Relaxed structures from a DFT study of a free-standing (111) film of 3 cation layers cut from polar orthorhombic (Pca21) ZrO2; polar axis c, with 4 H2O taken up on each face and 1 × (H⁺ taken off on the positive face and H⁺ added on the negative face) per 46 Å² cell

They can include metastable forms, forms that only their symmetry keeps from distorting, and reference structures, such as a clean host or a free molecule. Many lattices were held, and may come from another functional. Learned potentials proposed many of the starting structures, and made any amorphous part.

A film (16 H, 32 O and 12 Zr atoms), relaxed in r2SCAN+rVV10:
60
Lattice="7.1749 0 0 3.5716 6.3778 0 0 0 27.2" pbc="T T F"
H 2.954 5.108 7.003
H 4.874 1.777 7.142
O 3.402 4.379 7.447
H 2.296 3.317 7.511
H 5.869 4.883 7.539
O 5.7 1.823 7.638
H 7.874 3.189 7.554
H 5.898 2.83 7.717
O 1.517 2.697 7.765
H 0.655 0.453 7.885
O 6.402 4.234 8.011
O 0.999 0.129 8.726
O 8.74 5.75 8.962
O 3.656 2.532 9.303
Zr 3.439 4.714 9.54
Zr 5.262 1.26 9.834
Zr 1.841 1.736 9.856
Zr 7.202 4.603 9.933
O 6.959 2.476 9.961
O 3.335 0.246 10.509
O 9.06 3.758 10.629
O 5.136 4.531 10.689
O 10.122 6.359 10.993
O 4.689 1.969 11.827
O 1.635 1.48 11.905
O 7.237 4.621 12.174
Zr 3.469 0.432 12.651
Zr 5.361 3.695 12.658
Zr 7.177 0.225 12.866
Zr 8.829 3.393 12.868
O 3.373 4.451 12.921
O 6.946 2.269 13.402
O 5.421 5.782 13.544
O 5.193 0.041 13.698
O 2.882 2.017 14.027
O 5.201 3.456 14.797
O 8.138 4.035 14.825
O 7.283 0.322 15.169
Zr 6.971 2.407 15.518
Zr 5.185 5.346 15.74
Zr 8.952 5.758 15.703
O 3.315 0.067 15.911
Zr 3.564 2.3 15.9
O 3.293 4.375 16.223
O 5.367 1.42 16.424
O 1.546 2.154 16.729
O 6.372 3.892 17.066
H 1.404 1.32 17.253
H 5.785 3.497 17.726
H 7.707 4.537 17.709
O 4.812 6.142 17.759
O 8.47 5.168 17.906
H 3.965 5.86 18.118
O 3.794 2.767 18.284
H 3.053 3.39 18.332
H 7.995 5.872 18.399
H 2.323 0.071 18.733
H 3.539 1.962 18.799
O 3.143 0.386 19.285
H 2.985 0.134 20.197

A film (16 H, 32 O and 12 Zr atoms), relaxed in r2SCAN+rVV10:
60
Lattice="7.1749 0 0 3.5716 6.3778 0 0 0 27.2" pbc="T T F"
H 2.947 5.115 7.003
H 4.87 1.78 7.145
O 3.396 4.387 7.447
H 2.291 3.324 7.51
H 5.869 4.891 7.537
O 5.697 1.829 7.639
H 7.869 3.195 7.553
H 5.894 2.836 7.716
O 8.687 2.703 7.763
H 0.654 0.459 7.881
O 6.4 4.242 8.01
O 0.999 0.135 8.722
O 8.737 5.761 8.965
O 3.652 2.539 9.301
Zr 3.437 4.722 9.538
Zr 5.26 1.27 9.838
Zr 1.838 1.742 9.852
Zr 7.198 4.611 9.932
O 6.957 2.483 9.959
O 3.331 0.253 10.509
O 9.057 3.766 10.624
O 5.133 4.536 10.688
O 10.126 6.368 10.992
O 4.683 1.978 11.828
O 1.63 1.488 11.902
O 7.232 4.626 12.172
Zr 3.463 0.438 12.65
Zr 5.356 3.705 12.662
Zr 7.177 0.234 12.865
Zr 8.828 3.399 12.857
O 3.371 4.458 12.92
O 6.937 2.277 13.409
O 5.417 5.793 13.541
O 5.196 0.04 13.682
O 2.879 2.023 14.026
O 5.185 3.485 14.808
O 8.167 4.031 14.801
O 7.283 0.326 15.187
Zr 6.968 2.429 15.524
Zr 8.94 5.76 15.676
Zr 5.169 5.348 15.755
O 3.309 0.064 15.897
Zr 3.527 2.322 15.903
O 5.346 1.433 16.339
O 3.267 4.393 16.294
O 1.533 2.179 16.754
O 6.302 3.872 17.043
H 1.418 1.354 17.299
H 6.99 4.284 17.584
O 4.883 6.161 17.823
O 8.428 5.59 17.972
H 4.952 2.7 18.121
H 4.652 0.138 18.179
H 5.759 6.139 18.224
O 4.034 2.414 18.29
H 9.201 5.306 18.549
H 3.627 3.197 18.723
H 4.031 5.418 18.689
O 3.352 4.862 19.29
H 3.468 5.155 20.197

A film (16 H, 32 O and 12 Zr atoms), relaxed in r2SCAN+rVV10:
60
Lattice="7.1749 0 0 3.5716 6.3778 0 0 0 27.2" pbc="T T F"
H 3.654 5.118 6.978
H 6.629 4.67 7.321
O 3.495 4.353 7.538
H 5.142 2.792 7.58
H 8.964 3.469 7.734
O 5.75 2.052 7.775
H 6.674 2.414 7.777
H 8.752 5.902 7.912
O 6.266 5.012 8.14
O 8.24 3.13 8.297
H 5.181 6.124 8.308
O 0.905 0.234 8.836
O 8.826 5.873 8.87
O 3.624 2.55 9.323
Zr 3.496 4.741 9.593
Zr 1.812 1.792 9.89
Zr 7.226 4.562 9.933
Zr 5.236 1.409 9.958
O 6.892 2.531 10.281
O 3.416 0.239 10.53
O 9.111 3.84 10.719
O 5.165 4.526 10.703
O 10.017 6.363 11.03
O 1.639 1.47 11.925
O 4.607 2.033 11.888
O 7.248 4.652 12.215
Zr 3.473 0.421 12.677
Zr 5.403 3.719 12.698
Zr 7.158 0.232 12.897
Zr 8.848 3.412 12.899
O 3.394 4.476 12.973
O 6.948 2.286 13.421
O 5.426 5.784 13.582
O 5.201 0.093 13.734
O 2.827 2.019 14.088
O 5.2 3.446 14.811
O 8.121 4.08 14.829
O 7.324 0.371 15.241
Zr 6.952 2.445 15.536
Zr 5.185 5.338 15.74
Zr 8.948 5.766 15.785
Zr 3.57 2.303 15.93
O 3.288 0.098 15.979
O 3.317 4.377 16.212
O 5.365 1.438 16.408
O 1.504 2.264 16.871
O 6.252 3.913 17.069
H 8.707 3.056 17.434
H 1.206 0.823 17.649
H 6.986 4.338 17.552
O 8.558 5.155 17.839
O 4.75 6.229 17.854
H 4.769 3.004 18.25
H 9.406 4.872 18.204
O 3.849 2.685 18.305
H 5.525 6.136 18.449
H 3.863 1.814 18.768
H 7.751 6.003 18.757
O 3.509 0.195 19.299
H 7.207 6.341 20.222

A film (16 H, 32 O and 12 Zr atoms), relaxed in r2SCAN+rVV10:
60
Lattice="7.1749 0 0 3.5716 6.3778 0 0 0 27.2" pbc="T T F"
H 2.968 5.117 7.002
H 4.88 1.789 7.148
H 2.297 3.328 7.52
O 3.411 4.388 7.452
H 5.867 4.894 7.546
O 5.705 1.836 7.645
H 7.875 3.208 7.563
H 5.903 2.843 7.724
O 8.691 2.715 7.777
H 0.649 0.474 7.896
O 6.406 4.25 8.016
O 0.997 0.144 8.734
O 8.746 5.764 8.967
O 3.658 2.543 9.309
Zr 3.44 4.725 9.543
Zr 5.264 1.272 9.841
Zr 1.843 1.746 9.867
Zr 7.207 4.617 9.938
O 6.959 2.49 9.972
O 3.341 0.257 10.517
O 9.063 3.771 10.632
O 5.139 4.544 10.688
O 10.122 6.371 11.005
O 4.692 1.979 11.832
O 1.635 1.49 11.911
O 7.238 4.633 12.181
Zr 5.362 3.706 12.648
Zr 3.476 0.444 12.666
Zr 7.158 0.239 12.88
Zr 8.834 3.403 12.871
O 3.378 4.463 12.924
O 6.952 2.285 13.419
O 5.416 5.795 13.551
O 5.193 0.062 13.714
O 2.877 2.028 14.032
O 5.19 3.472 14.782
O 8.187 4.044 14.823
O 7.291 0.333 15.226
Zr 6.965 2.441 15.531
Zr 5.186 5.334 15.698
Zr 8.952 5.752 15.762
O 3.27 0.101 15.922
Zr 3.537 2.319 15.91
O 3.326 4.394 16.309
O 5.351 1.453 16.364
O 1.53 2.226 16.775
O 6.319 3.922 17.017
H 1.439 1.486 17.399
H 7.067 4.349 17.483
O 8.459 5.479 17.884
O 4.92 6.14 17.953
H 4.864 2.495 18.211
H 8.124 6.342 18.16
O 3.913 2.319 18.305
H 5.798 5.972 18.315
H 4.274 5.597 18.499
H 3.543 3.14 18.715
H 9.488 5.032 18.706
O 3.164 4.708 19.273
H 2.974 4.883 20.198

A film (16 H, 32 O and 12 Zr atoms), relaxed in r2SCAN+rVV10:
60
Lattice="7.1749 0 0 3.5716 6.3778 0 0 0 27.1" pbc="T T F"
H 4.922 1.742 7.004
H 9.871 5.135 7.002
O 3.257 4.39 7.26
H 7.868 2.955 7.44
H 2.541 3.596 7.351
O 5.727 1.852 7.523
H 5.813 4.999 7.502
H 5.855 2.873 7.611
H 0.547 0.509 7.823
O 1.559 2.681 7.763
O 6.272 4.288 7.96
O 0.931 0.117 8.618
O 8.755 5.756 8.838
O 3.703 2.592 9.199
Zr 3.45 4.726 9.496
Zr 5.27 1.275 9.735
Zr 1.855 1.767 9.693
Zr 7.209 4.61 9.816
O 6.944 2.497 9.876
O 3.34 0.269 10.359
O 9.071 3.765 10.536
O 5.128 4.59 10.627
O 10.079 6.353 10.909
O 4.674 1.993 11.717
O 1.623 1.474 11.779
O 7.242 4.635 12.055
Zr 3.464 0.44 12.523
Zr 5.366 3.708 12.572
Zr 8.832 3.386 12.746
Zr 7.188 0.233 12.768
O 3.372 4.46 12.831
O 6.94 2.28 13.301
O 5.431 5.792 13.446
O 5.191 0.056 13.58
O 2.877 2.017 13.915
O 5.188 3.484 14.707
O 8.164 4.032 14.692
O 7.286 0.327 15.077
Zr 6.971 2.43 15.421
Zr 8.938 5.76 15.567
Zr 5.171 5.348 15.657
O 3.309 0.068 15.806
Zr 3.528 2.318 15.795
O 5.35 1.434 16.235
O 3.268 4.393 16.186
O 1.535 2.18 16.65
O 6.305 3.873 16.94
H 1.419 1.356 17.196
H 6.994 4.285 17.481
O 4.88 6.162 17.722
O 8.431 5.586 17.866
H 4.951 2.69 18.019
H 4.654 0.134 18.074
H 5.756 6.146 18.122
O 4.031 2.408 18.187
H 9.204 5.303 18.445
H 3.627 3.193 18.62
H 4.031 5.414 18.591
O 3.355 4.855 19.191
H 3.471 5.148 20.098
